Relaxed point defects in Hf3Cu2Ga (Fd-3m)

Each is one defect in a periodic cell, named by the atoms that it adds and removes. Nearby atoms may have rearranged, and its site needn't be the most stable one. Unless it was free, the lattice is the bulk crystal's, which may come from another functional.

One interstitial N atom (Cu8Ga4Hf12N), relaxed in r2SCAN with the lattice free:
25
Lattice="5.8706 0 -5.8706 -5.8706 -5.8706 0 0 5.8706 -5.8706" pbc="T T T"
Hf 4.363 4.359 -10.856
N 1.428 1.424 -10.238
Ga 5.838 2.884 -8.777
Ga 2.888 5.835 -8.778
Cu -0.554 -0.558 -8.256
Cu 3.41 3.406 -8.256
Hf 1.428 1.424 -7.979
Hf 2.047 -1.511 -7.302
Hf 4.363 0.805 -7.302
Hf -1.507 2.043 -7.302
Hf 0.809 4.359 -7.302
Cu -0.554 -2.464 -6.349
Cu -2.461 -0.558 -6.349
Ga -0.032 -0.036 -5.827
Ga 2.888 2.884 -5.827
Cu 2.398 0.454 -5.337
Cu 0.458 2.394 -5.337
Hf -0.831 -4.446 -4.367
Hf 1.428 -2.188 -4.367
Hf -4.443 -0.835 -4.367
Hf -2.184 1.424 -4.367
Hf -1.507 -1.511 -3.748
Cu -3.473 -3.476 -3.397
Cu 0.458 0.454 -3.397
Hf -4.443 -4.446 -0.755
